Relaxed point defects in Mg4ZnSe5 (R3m)

Each is one defect in a periodic cell, named by the atoms that it adds and removes. Nearby atoms may have rearranged, and its site needn't be the most stable one. Unless it was free, the lattice is the bulk crystal's, which may come from another functional.

Sn in place of one Se atom (Mg28Se34SnZn7, charge +4), relaxed in r2SCAN+rVV10:
70
Lattice="-8.2926 -7.1816 0 2.0732 -10.7724 0 0 -2.3939 16.9885" pbc="T T T"
Se -6.199 -15.59 0.829
Se -0.058 -11.976 0.83
Se -2.059 -8.331 0.827
Se -4.164 -4.785 0.816
Se -4.268 -11.898 0.899
Se -6.231 -8.504 0.918
Se 0.106 -4.72 0.91
Mg -6.222 -10.776 2.566
Mg -6.311 -15.468 3.366
Mg 0.126 -11.92 3.364
Mg -2.101 -8.507 3.364
Mg -4.146 -4.785 3.363
Mg -3.873 -12.157 3.614
Mg -6.193 -8.058 3.645
Mg -0.298 -4.934 3.639
Se -6.236 -13.023 4.182
Se -4.255 -9.672 4.174
Se 0.006 -9.567 4.242
Se 0.129 -2.451 4.173
Se -4.206 -16.498 4.312
Se -1.808 -13.237 4.308
Se -2.275 -6.174 4.32
Zn -4.155 -9.593 6.739
Zn 0.01 -9.562 6.694
Zn 0.039 -2.404 6.729
Zn -4.157 -16.718 6.775
Zn -2.027 -13.172 6.77
Zn -6.222 -13.128 6.758
Zn -2.117 -6.011 6.785
Se -6.221 -17.975 7.393
Se -4.136 -14.323 7.431
Se -2.058 -10.767 7.402
Se 0.008 -7.174 7.401
Se -2.024 -3.605 7.429
Se -6.207 -10.764 7.458
Se -4.188 -7.216 7.451
Mg -6.246 -17.991 9.955
Mg -4.083 -14.392 9.994
Mg -2.035 -10.785 9.965
Mg -6.203 -10.709 10.026
Mg -4.151 -7.196 10.023
Mg -0.047 -7.21 9.972
Mg -2.045 -3.565 9.989
Se -6.215 -15.555 10.781
Se -4.143 -11.982 10.824
Se 0.042 -4.809 10.84
Se -2.016 -15.569 10.901
Se -2.086 -8.414 10.906
Se -6.241 -8.34 10.93
Se 0.007 -11.974 10.984
Mg -6.242 -16.082 13.186
Mg -3.682 -11.734 13.228
Mg -0.423 -4.541 13.244
Mg -2.082 -15.601 13.435
Mg -2.095 -8.368 13.441
Mg -6.186 -8.372 13.458
Mg 0.014 -11.982 13.553
Se -4.16 -16.724 14.39
Se -2.078 -13.225 14.411
Se -4.167 -9.599 14.408
Se -0.023 -9.542 14.406
Se -2.057 -6.014 14.406
Se 0.063 -2.403 14.425
Sn -6.239 -13.151 16.319
Mg -4.171 -16.764 16.94
Mg 2.012 -13.196 16.972
Mg -2.088 -13.103 16.959
Mg -4.137 -9.575 16.958
Mg 0.048 -9.591 16.957
Mg -2.098 -5.968 16.956

Sn in place of one Se atom (Mg28Se34SnZn7, charge -1, atomic moments summing to 0.5 μB), relaxed in r2SCAN+rVV10:
70
Lattice="-8.2926 -7.1816 0 2.0732 -10.7724 0 0 -2.3939 16.9885" pbc="T T T"
Mg -6.236 -10.785 0.032
Mg -0.016 -7.146 0.02
Mg -4.163 -7.169 0.056
Se -6.229 -15.61 0.744
Se -4.095 -11.933 0.794
Se -0.099 -4.727 0.778
Se -0.013 -11.942 0.889
Se -6.223 -8.396 0.911
Se -2.074 -8.348 0.917
Se -4.194 -4.767 0.913
Mg -6.082 -15.631 3.299
Mg -3.986 -12.108 3.37
Mg -0.255 -4.735 3.366
Mg 0.058 -11.872 3.471
Mg -6.16 -8.519 3.487
Mg -2.059 -8.375 3.498
Mg -4.254 -4.78 3.493
Sn -6.339 -13.106 4.225
Se -1.919 -13.181 4.338
Se -4.077 -9.692 4.32
Se 0.066 -9.495 4.315
Se -6.214 -6.122 4.33
Se -2.228 -6.004 4.344
Se -0.019 -2.363 4.328
Zn -6.197 -13.103 6.709
Zn -4.147 -16.733 6.779
Zn -2.061 -13.186 6.786
Zn -4.144 -9.583 6.775
Zn 0.013 -9.527 6.775
Zn -2.063 -5.994 6.786
Zn 0.032 -2.389 6.776
Se -6.217 -17.94 7.531
Se -2.048 -10.781 7.518
Se -4.148 -7.192 7.536
Se -2.038 -3.595 7.537
Se -4.093 -14.38 7.575
Se -6.198 -10.702 7.613
Se -0.025 -7.185 7.587
Mg -6.208 -17.941 10.088
Mg -4.129 -14.367 10.108
Mg -2.071 -10.775 10.076
Mg -6.212 -10.743 10.141
Mg -4.144 -7.188 10.092
Mg -0.025 -7.202 10.116
Mg -2.052 -3.593 10.091
Se -6.216 -15.553 10.994
Se -2.05 -15.563 10.979
Se -4.137 -11.968 11
Se 0.012 -11.964 10.966
Se -6.216 -8.351 11.024
Se -2.093 -8.401 11.018
Se 0.011 -4.8 10.988
Mg -6.228 -15.552 13.549
Mg -2.085 -15.536 13.521
Mg 0.02 -11.951 13.519
Mg -0.004 -4.815 13.534
Mg -4.151 -11.959 13.556
Mg -6.214 -8.367 13.573
Mg -2.094 -8.387 13.57
Se -4.142 -16.739 14.415
Se -6.217 -13.164 14.442
Se -2.051 -13.141 14.398
Se -0.006 -9.571 14.43
Se -2.105 -5.975 14.399
Se 0.002 -2.42 14.391
Se -4.158 -9.578 14.478
Mg 0.004 -2.452 16.944
Mg -4.168 -16.731 16.977
Mg -2.043 -13.103 16.955
Mg -2.166 -5.937 16.952

Sn in place of one Se atom (Mg28Se34SnZn7, charge +3, atomic moments summing to 0.5 μB), loosely relaxed in r2SCAN+rVV10:
70
Lattice="-8.2926 -7.1816 0 2.0732 -10.7724 0 0 -2.3939 16.9885" pbc="T T T"
Mg 0.038 -7.144 0.009
Mg -2.052 -3.587 0.006
Se -6.21 -15.592 0.833
Se -0.032 -11.969 0.846
Se -4.273 -11.868 0.808
Se -6.196 -8.489 0.835
Se -2.065 -8.343 0.822
Se -4.183 -4.732 0.831
Se -0.009 -4.781 1.014
Mg -6.335 -10.813 2.295
Mg -6.331 -15.468 3.377
Mg 0.111 -11.931 3.383
Mg -2.137 -8.5 3.361
Mg -4.176 -4.776 3.377
Mg -3.937 -12.129 3.539
Mg -6.214 -8.1 3.581
Mg -0.355 -4.968 3.558
Se -6.261 -13.022 4.169
Se -4.283 -9.677 4.162
Se 0.113 -2.469 4.165
Se -4.23 -16.539 4.312
Se -1.877 -13.209 4.305
Se -0.028 -9.569 4.26
Se -2.321 -6.179 4.351
Zn -6.223 -13.124 6.718
Zn -4.177 -9.603 6.719
Zn -0.034 -9.582 6.712
Zn 0.038 -2.413 6.704
Zn -4.159 -16.715 6.778
Zn -2.045 -13.166 6.768
Zn -2.121 -6.018 6.79
Se -6.231 -17.976 7.383
Se 0.01 -7.18 7.402
Se -2.033 -3.607 7.429
Se -4.146 -14.318 7.464
Se -6.213 -10.776 7.491
Se -2.098 -10.78 7.47
Se -4.195 -7.223 7.464
Mg -6.22 -18.003 9.937
Mg -4.076 -14.345 10.041
Mg -4.143 -7.199 10.028
Mg -0.024 -7.214 9.966
Mg -2.024 -3.577 9.99
Mg -6.155 -10.755 10.073
Mg -2.077 -10.819 10.062
Se -6.198 -15.57 10.779
Se -2.005 -15.57 10.897
Se -6.225 -8.358 10.926
Se -2.065 -8.407 10.891
Se 0.052 -4.821 10.868
Se 0.034 -11.978 10.957
Se -4.147 -12.001 11.051
Mg -6.236 -16.058 13.199
Mg -0.397 -4.558 13.288
Mg -2.036 -15.605 13.441
Mg -2.036 -8.382 13.425
Mg 0.043 -11.967 13.521
Mg -6.143 -8.353 13.46
Mg -3.916 -11.877 13.585
Se -4.143 -16.699 14.372
Se -1.968 -13.244 14.405
Se -8.189 -9.571 14.406
Se 0.009 -9.555 14.418
Se -4.107 -9.51 14.415
Se -2.039 -6.031 14.418
Sn -5.887 -12.927 15.941
Mg -4.199 -16.747 16.929
Mg -2.059 -13.114 16.945
Mg 2.027 -13.196 16.958
Mg -4.113 -9.517 16.963

Sn in place of one Se atom (Mg28Se34SnZn7), loosely relaxed in r2SCAN+rVV10:
70
Lattice="-8.2926 -7.1816 0 2.0732 -10.7724 0 0 -2.3939 16.9885" pbc="T T T"
Mg -4.187 -7.168 0.042
Se -6.23 -15.578 0.673
Se -4.167 -11.986 0.799
Se -0.123 -4.737 0.774
Se -0.03 -11.91 0.917
Se -6.251 -8.394 0.897
Se -2.117 -8.376 0.926
Se -4.21 -4.757 0.907
Mg -5.848 -15.526 3.149
Mg -4.06 -12.328 3.326
Mg -0.42 -4.671 3.306
Mg 0.106 -11.691 3.484
Mg -6.17 -8.497 3.457
Mg -2.145 -8.473 3.49
Mg -4.181 -4.756 3.483
Se -1.882 -13.122 4.315
Se -4.193 -9.883 4.296
Se 0.208 -9.194 4.308
Se -6.152 -6.093 4.322
Se -0.037 -2.337 4.319
Sn -6.609 -13.143 4.421
Se -2.257 -6.091 4.353
Zn -4.103 -16.759 6.785
Zn -2.015 -13.167 6.775
Zn -4.141 -9.638 6.763
Zn 0.071 -9.5 6.788
Zn -2.056 -6.019 6.802
Zn 0.039 -2.405 6.778
Zn -6.157 -13.176 6.896
Se -6.182 -17.948 7.51
Se -2 -10.76 7.473
Se -4.129 -7.248 7.513
Se -2.023 -3.615 7.512
Se -4.046 -14.389 7.567
Se -6.195 -10.744 7.61
Se -0.022 -7.192 7.659
Mg -6.198 -17.944 10.082
Mg -4.104 -14.367 10.117
Mg -2.044 -10.767 10.052
Mg -4.13 -7.202 10.08
Mg -2.033 -3.586 10.077
Mg -6.195 -10.759 10.151
Mg -0.018 -7.199 10.188
Se -2.023 -15.573 10.944
Se -6.193 -15.557 10.978
Se -4.105 -11.966 10.977
Se 0.022 -11.964 10.952
Se -6.207 -8.362 10.989
Se -2.091 -8.409 11.02
Se 0.02 -4.788 10.992
Mg -6.241 -15.559 13.533
Mg -2.067 -15.532 13.486
Mg -4.148 -11.961 13.538
Mg -0.004 -11.955 13.514
Mg -6.221 -8.387 13.536
Mg -0.01 -4.806 13.536
Mg -2.111 -8.383 13.572
Se -4.133 -16.746 14.333
Se -6.22 -13.167 14.42
Se -2.068 -13.154 14.411
Se -0.023 -9.572 14.42
Se -2.106 -5.97 14.406
Se -0.011 -2.411 14.379
Se -4.17 -9.583 14.472
Mg -4.155 -16.745 16.861
Mg -0.019 -2.446 16.922
Mg -6.27 -13.173 16.982
Mg -2.098 -13.134 16.967
Mg -0.071 -9.555 16.987
Mg -2.185 -5.908 16.952

Sn in place of one Se atom (Mg64Se79SnZn16, charge +1, atomic moments summing to 0.5 μB), relaxed in r2SCAN+rVV10:
160
Lattice="-16.5852 0 0 -8.2926 -14.3632 0 -8.2926 4.7877 16.9885" pbc="T T T"
Mg -14.566 -10.806 0.02
Mg -16.64 -7.21 0.019
Mg -8.384 -7.198 0
Mg -10.417 -3.665 0.001
Mg -12.559 -7.252 0.058
Se -16.663 -12.026 0.808
Se -18.742 -8.418 0.808
Se -6.301 -8.393 0.849
Se -20.798 -12.011 0.858
Se -12.49 -12.003 0.874
Se -8.347 -12.002 0.88
Se -10.451 -8.417 0.893
Se -16.633 -4.816 0.876
Se -12.508 -4.844 0.891
Se -8.325 -4.812 0.889
Se -4.182 -4.82 0.874
Se -10.413 -1.265 0.853
Se -14.559 -1.231 0.883
Se -6.262 -1.221 0.876
Se -2.117 -1.23 0.868
Se -14.644 -8.453 1.059
Mg -16.752 -12.308 3.311
Mg -19.027 -8.354 3.31
Mg -24.946 -12.002 3.443
Mg -20.843 -12.035 3.407
Mg -12.494 -12.018 3.43
Mg -22.987 -8.369 3.399
Mg -20.762 -4.805 3.442
Mg -16.644 -4.81 3.431
Mg -10.443 -1.369 3.402
Mg -18.696 -1.222 3.433
Mg -14.567 -1.246 3.446
Mg -6.246 -1.226 3.443
Mg -10.453 -8.406 3.454
Mg -12.495 -4.853 3.452
Mg -8.322 -4.814 3.45
Mg -14.487 -8.365 3.617
Se -20.969 -9.635 4.255
Se -8.401 -9.611 4.319
Se -22.832 -6.002 4.312
Se -18.686 -6.045 4.311
Se -10.401 -6.011 4.309
Se -12.518 -2.477 4.322
Se -20.763 -2.419 4.322
Se -16.638 -2.432 4.315
Se -8.315 -2.42 4.31
Se -10.539 1.01 4.251
Se -14.598 1.144 4.312
Se -18.719 1.168 4.318
Se -6.292 1.191 4.316
Se -12.487 -9.647 4.389
Se -14.588 -5.99 4.382
Sn -17.177 -9.925 4.885
Zn -20.806 -9.572 6.691
Zn -10.405 1.123 6.687
Zn -24.851 -9.566 6.763
Zn -12.276 -9.579 6.843
Zn -15.756 -9.108 6.828
Zn -22.788 -5.985 6.763
Zn -18.64 -5.981 6.766
Zn -10.337 -5.968 6.759
Zn -14.43 -5.837 6.832
Zn -20.734 -2.401 6.777
Zn -16.602 -2.382 6.762
Zn -12.406 -2.371 6.766
Zn -8.273 -2.39 6.76
Zn -18.663 1.172 6.765
Zn -14.545 1.193 6.754
Zn -6.204 1.189 6.77
Se -18.598 -10.745 7.16
Se -22.804 -10.782 7.522
Se -24.861 -7.179 7.516
Se -20.706 -7.201 7.5
Se -12.406 -7.161 7.528
Se -22.8 -3.596 7.528
Se -18.662 -3.6 7.533
Se -10.345 -3.581 7.518
Se -20.736 -0.004 7.542
Se -16.602 -0.011 7.537
Se -12.458 0.013 7.518
Se -8.302 0.022 7.498
Se -26.862 -10.81 7.563
Se -14.488 -3.492 7.559
Se -14.262 -10.812 7.691
Se -16.478 -6.959 7.688
Mg -18.523 -10.7 9.892
Mg -26.894 -10.779 10.13
Mg -22.75 -10.756 10.093
Mg -24.85 -7.172 10.087
Mg -20.706 -7.169 10.079
Mg -12.397 -7.161 10.097
Mg -22.791 -3.586 10.1
Mg -18.648 -3.58 10.108
Mg -10.343 -3.579 10.087
Mg -14.485 -3.542 10.126
Mg -20.719 0.001 10.108
Mg -16.576 0.006 10.104
Mg -12.398 0.033 10.087
Mg -8.271 0.009 10.075
Mg -14.411 -10.764 10.236
Mg -16.518 -7.104 10.235
Se -18.615 -8.37 10.924
Se -8.26 2.416 10.926
Se -12.304 2.466 10.857
Se -26.922 -8.375 10.962
Se -22.777 -8.361 10.97
Se -14.45 -8.352 11.025
Se -24.864 -4.782 10.976
Se -20.719 -4.784 10.983
Se -12.42 -4.769 10.965
Se -16.56 -4.704 11.041
Se -22.798 -1.19 10.982
Se -18.649 -1.191 10.99
Se -10.338 -1.187 10.968
Se -14.478 -1.145 10.979
Se -20.646 2.369 11.043
Se -16.52 2.397 10.981
Mg -12.409 2.406 13.449
Mg -26.961 -8.396 13.52
Mg -22.812 -8.373 13.534
Mg -18.66 -8.395 13.505
Mg -24.892 -4.796 13.537
Mg -20.75 -4.798 13.55
Mg -12.461 -4.794 13.521
Mg -22.821 -1.209 13.548
Mg -14.53 -1.182 13.534
Mg -10.365 -1.212 13.532
Mg -16.575 2.366 13.537
Mg -8.303 2.391 13.505
Mg -14.504 -8.379 13.581
Mg -16.601 -4.768 13.589
Mg -18.7 -1.222 13.554
Mg -20.717 2.367 13.591
Se -29.021 -9.592 14.431
Se -24.886 -9.595 14.388
Se -20.736 -9.584 14.393
Se -16.592 -9.587 14.409
Se -26.975 -5.999 14.386
Se -22.827 -5.985 14.449
Se -18.675 -6.003 14.414
Se -14.526 -5.981 14.433
Se -24.887 -2.411 14.448
Se -16.607 -2.371 14.438
Se -12.458 -2.397 14.386
Se -22.823 1.189 14.415
Se -18.645 1.165 14.439
Se -14.475 1.213 14.403
Se -10.37 1.19 14.391
Se -20.772 -2.417 14.476
Mg -27.038 -6.035 16.936
Mg -12.529 -2.408 16.934
Mg -16.637 4.712 16.935
Mg -18.708 -6.021 16.976
Mg -14.576 -6.009 16.986
Mg -22.853 1.171 16.978
Mg -14.544 1.172 16.968
Mg -10.411 1.17 16.954
Mg -20.777 4.741 16.986
Mg -12.48 4.752 16.957
Mg -8.337 4.756 16.974

Ag in place of one Zn atom (AgMg28Se35Zn6, charge -1), relaxed in r2SCAN+rVV10:
70
Lattice="-8.2926 -7.1816 0 2.0732 -10.7724 0 0 -2.3939 16.9885" pbc="T T T"
Mg -4.156 -14.354 0.016
Mg -6.218 -10.779 0.004
Mg -4.149 -7.182 0.02
Mg 0.009 -7.175 0.007
Mg -2.088 -3.588 0.003
Se -6.219 -15.582 0.866
Se -4.125 -11.954 0.866
Se -0.001 -11.969 0.882
Se -6.218 -8.388 0.89
Se -2.065 -8.367 0.891
Se -4.155 -4.787 0.892
Se -0.013 -4.777 0.865
Mg -6.221 -15.545 3.454
Mg -4.157 -11.973 3.454
Mg 0 -11.967 3.462
Mg -6.215 -8.388 3.47
Mg -2.063 -8.364 3.472
Mg -4.157 -4.786 3.473
Mg 0.017 -4.791 3.452
Se -6.215 -13.165 4.184
Se -4.152 -16.768 4.311
Se -2.068 -13.165 4.309
Se -4.13 -9.571 4.307
Se 0 -9.58 4.314
Se -2.074 -5.969 4.314
Se -0.002 -2.39 4.308
Zn -4.129 -16.757 6.779
Zn -2.051 -13.222 6.775
Zn -4.152 -9.556 6.775
Zn -0.065 -9.575 6.783
Zn -2.077 -5.99 6.783
Zn 0.032 -2.338 6.776
Ag -6.21 -13.156 6.856
Se -6.238 -17.909 7.508
Se -2.102 -10.825 7.512
Se -4.14 -7.182 7.525
Se -2.017 -3.584 7.51
Se -4.008 -14.454 7.565
Se -6.213 -10.603 7.563
Se -0.139 -7.266 7.562
Mg -6.213 -17.945 10.065
Mg -4.125 -14.378 10.079
Mg -2.083 -10.78 10.068
Mg -6.219 -10.746 10.077
Mg -4.144 -7.181 10.085
Mg -0.026 -7.201 10.077
Mg -2.063 -3.596 10.067
Se -6.219 -15.557 10.976
Se -2.047 -15.565 11.003
Se -4.151 -11.976 10.975
Se 0.005 -11.969 10.962
Se -6.221 -8.357 11.007
Se -2.092 -8.401 11.008
Se 0.007 -4.797 10.972
Mg -6.219 -15.56 13.527
Mg -2.069 -15.558 13.547
Mg -4.148 -11.97 13.526
Mg 0.007 -11.967 13.519
Mg 0 -4.797 13.522
Mg -6.22 -8.37 13.554
Mg -2.081 -8.389 13.554
Se -4.145 -16.749 14.438
Se -6.217 -13.168 14.425
Se -2.065 -13.157 14.42
Se -4.153 -9.585 14.444
Se 0.006 -9.58 14.427
Se -2.072 -5.99 14.429
Se -0.001 -2.404 14.419
Mg -2.062 -13.148 16.984
Mg 0.003 -2.409 16.984

Ag in place of one Zn atom (AgMg28Se35Zn6, charge +1, atomic moments summing to 1.4 μB), relaxed in r2SCAN+rVV10:
70
Lattice="-8.2926 -7.1816 0 2.0732 -10.7724 0 0 -2.3939 16.9885" pbc="T T T"
Mg -6.223 -10.776 0.002
Mg -2.083 -10.779 -0.001
Se -6.222 -15.553 0.898
Se -4.156 -11.979 0.911
Se -0.001 -11.973 0.869
Se -6.221 -8.38 0.875
Se -2.079 -8.384 0.873
Se -4.148 -4.793 0.864
Se 0.005 -4.797 0.911
Mg -6.226 -15.609 3.449
Mg 0.003 -11.973 3.413
Mg -6.217 -8.389 3.423
Mg -2.082 -8.379 3.421
Mg -4.153 -4.792 3.41
Mg -4.103 -11.963 3.465
Mg -0.053 -4.767 3.468
Se -6.23 -13.168 4.299
Se -2.048 -13.181 4.309
Se -4.146 -9.574 4.315
Se -0.02 -9.586 4.302
Se -6.214 -5.995 4.301
Se -2.102 -5.995 4.317
Se -0.001 -2.375 4.318
Zn -4.143 -16.803 6.726
Zn -1.974 -13.186 6.739
Zn -4.105 -9.577 6.742
Zn -0.028 -9.617 6.727
Zn -2.143 -5.982 6.748
Zn -0.015 -2.351 6.751
Ag -6.196 -13.217 6.91
Se -6.229 -17.917 7.53
Se -3.986 -14.425 7.516
Se -2.078 -10.799 7.533
Se -6.225 -10.648 7.534
Se -4.18 -7.203 7.54
Se -0.151 -7.234 7.521
Se -2.024 -3.6 7.541
Mg -6.223 -17.935 10.117
Mg -4.123 -14.355 10.112
Mg -6.216 -10.759 10.14
Mg -2.065 -10.763 10.118
Mg -4.145 -7.168 10.125
Mg -0.007 -7.166 10.119
Mg -2.062 -3.572 10.122
Se -2.054 -15.552 10.986
Se -6.211 -15.535 10.957
Se -4.14 -11.964 10.967
Se 0.006 -11.955 10.986
Se -6.221 -8.36 10.978
Se -2.073 -8.372 10.976
Se 0.008 -4.779 10.982
Mg -6.218 -15.549 13.533
Mg -4.147 -11.969 13.542
Mg -2.068 -8.374 13.547
Mg -2.068 -15.555 13.557
Mg -0.002 -11.962 13.556
Mg -6.22 -8.37 13.55
Mg 0.007 -4.781 13.555
Se -4.147 -16.748 14.421
Se -6.214 -13.165 14.431
Se -2.075 -13.163 14.429
Se -4.143 -9.574 14.408
Se 0.008 -9.567 14.425
Se -2.063 -5.984 14.426
Se 0.002 -2.385 14.426
Mg -4.149 -16.757 16.979
Mg 2.071 -13.163 16.984
Mg -4.15 -9.58 16.967
Mg -0.007 -9.578 16.985
Mg -2.07 -5.99 16.985

Ag in place of one Zn atom (AgMg28Se35Zn6, charge -3), relaxed in r2SCAN+rVV10:
70
Lattice="-8.2926 -7.1816 0 2.0732 -10.7724 0 0 -2.3939 16.9885" pbc="T T T"
Mg -4.143 -14.35 -0.001
Mg -6.215 -10.795 0.013
Mg 0.025 -7.197 0.005
Mg -2.073 -3.59 0.004
Mg -4.139 -7.183 0.056
Se -6.192 -15.581 0.871
Se -4.111 -11.959 0.867
Se 0.001 -11.975 0.883
Se -6.232 -8.395 0.856
Se -2.047 -8.391 0.869
Se -4.151 -4.774 0.876
Se -0.006 -4.799 0.858
Mg -6.193 -8.389 3.447
Mg -6.2 -15.572 3.478
Mg -4.128 -11.984 3.475
Mg 0.021 -11.988 3.479
Mg -2.064 -8.375 3.46
Mg -4.133 -4.809 3.469
Mg 0.023 -4.794 3.461
Se -6.202 -13.178 4.165
Se -2.044 -13.189 4.319
Se -4.131 -9.579 4.284
Se 0.007 -9.592 4.296
Se -6.195 -6.012 4.316
Se -2.058 -5.988 4.301
Se 0.03 -2.394 4.313
Zn -4.101 -16.763 6.844
Zn -4.148 -9.585 6.805
Zn -0.032 -9.583 6.829
Zn -2.049 -6.004 6.822
Zn 0.02 -2.354 6.846
Ag -6.205 -13.175 6.867
Zn -2.045 -13.188 6.854
Se -6.204 -17.925 7.488
Se -2.083 -10.798 7.52
Se -4.109 -7.202 7.515
Se -2.032 -3.601 7.49
Se -4.003 -14.443 7.555
Se -6.22 -10.635 7.577
Se -0.109 -7.268 7.594
Mg -6.194 -17.944 10.032
Mg -2.065 -10.804 10.049
Mg -2.073 -3.565 10.033
Mg -4.115 -14.366 10.051
Mg -6.244 -10.754 10.075
Mg -4.15 -7.163 10.055
Mg -0.027 -7.2 10.083
Se -6.213 -15.551 10.988
Se -2.042 -15.555 11.013
Se -4.162 -11.963 10.988
Se 0.027 -11.953 11.001
Se -6.207 -8.362 11.01
Se -2.105 -8.409 11.003
Se -0.018 -4.794 10.989
Mg -6.223 -15.567 13.518
Mg -2.064 -15.57 13.541
Mg -4.17 -11.951 13.521
Mg 0.002 -11.967 13.535
Mg -6.204 -8.391 13.543
Mg -2.08 -8.378 13.537
Mg 0.022 -4.786 13.527
Se -4.151 -16.759 14.427
Se -6.207 -13.186 14.438
Se -2.089 -13.162 14.408
Se -0.001 -9.573 14.428
Se -2.055 -5.985 14.434
Se -0.001 -2.393 14.428
Se -4.13 -9.578 14.476
Mg -2.049 -13.163 16.969
Mg -0.01 -2.404 16.98

Ag in place of one Zn atom (AgMg28Se35Zn6, charge -2, atomic moments summing to 0.5 μB), relaxed in r2SCAN+rVV10:
70
Lattice="-8.2926 -7.1816 0 2.0732 -10.7724 0 0 -2.3939 16.9885" pbc="T T T"
Mg -4.154 -14.355 0.015
Mg -6.218 -10.781 0.008
Mg -4.149 -7.182 0.024
Mg 0.01 -7.177 0.011
Mg -2.085 -3.589 0.006
Mg 0 -0.012 0
Se -6.216 -15.578 0.863
Se -4.128 -11.957 0.864
Se -0.002 -11.969 0.875
Se -6.221 -8.388 0.877
Se -2.064 -8.373 0.878
Se -4.154 -4.785 0.881
Se -0.011 -4.78 0.861
Mg -6.218 -15.553 3.465
Mg -4.15 -11.974 3.466
Mg 0.002 -11.971 3.469
Mg -6.212 -8.387 3.47
Mg -2.066 -8.369 3.473
Mg -4.153 -4.791 3.475
Mg 0.016 -4.793 3.462
Se -6.213 -13.169 4.178
Se -2.064 -13.171 4.303
Se -4.134 -9.573 4.301
Se 0 -9.582 4.301
Se -6.218 -5.998 4.306
Se -2.073 -5.976 4.302
Se 0.003 -2.391 4.298
Zn -4.125 -16.753 6.812
Zn -2.057 -13.192 6.81
Zn -4.159 -9.561 6.807
Zn -0.049 -9.576 6.807
Zn -2.074 -5.98 6.807
Zn 0.015 -2.346 6.803
Ag -6.217 -13.163 6.874
Se -6.223 -17.919 7.497
Se -2.098 -10.8 7.507
Se -4.13 -7.181 7.515
Se -2.035 -3.58 7.501
Se -4.012 -14.44 7.556
Se -6.227 -10.621 7.557
Se -0.133 -7.262 7.562
Mg -6.212 -17.947 10.041
Mg -2.08 -10.78 10.046
Mg -2.068 -3.59 10.043
Mg -4.129 -14.372 10.056
Mg -6.225 -10.754 10.057
Mg -4.146 -7.177 10.058
Mg -0.022 -7.195 10.061
Se -6.219 -15.557 10.986
Se -2.052 -15.563 11.007
Se -4.152 -11.971 10.987
Se 0.007 -11.965 10.977
Se -6.218 -8.361 11.007
Se -2.092 -8.396 11.009
Se 0 -4.793 10.985
Mg -6.22 -15.562 13.524
Mg -2.068 -15.56 13.54
Mg -4.151 -11.968 13.525
Mg 0.005 -11.968 13.519
Mg -6.218 -8.374 13.543
Mg -2.08 -8.387 13.543
Mg 0.001 -4.794 13.522
Se -4.145 -16.752 14.439
Se -6.217 -13.172 14.431
Se -2.07 -13.16 14.424
Se -4.149 -9.582 14.449
Se 0.004 -9.579 14.432
Se -2.07 -5.991 14.434
Se 0 -2.401 14.427
Mg -2.064 -13.154 16.986
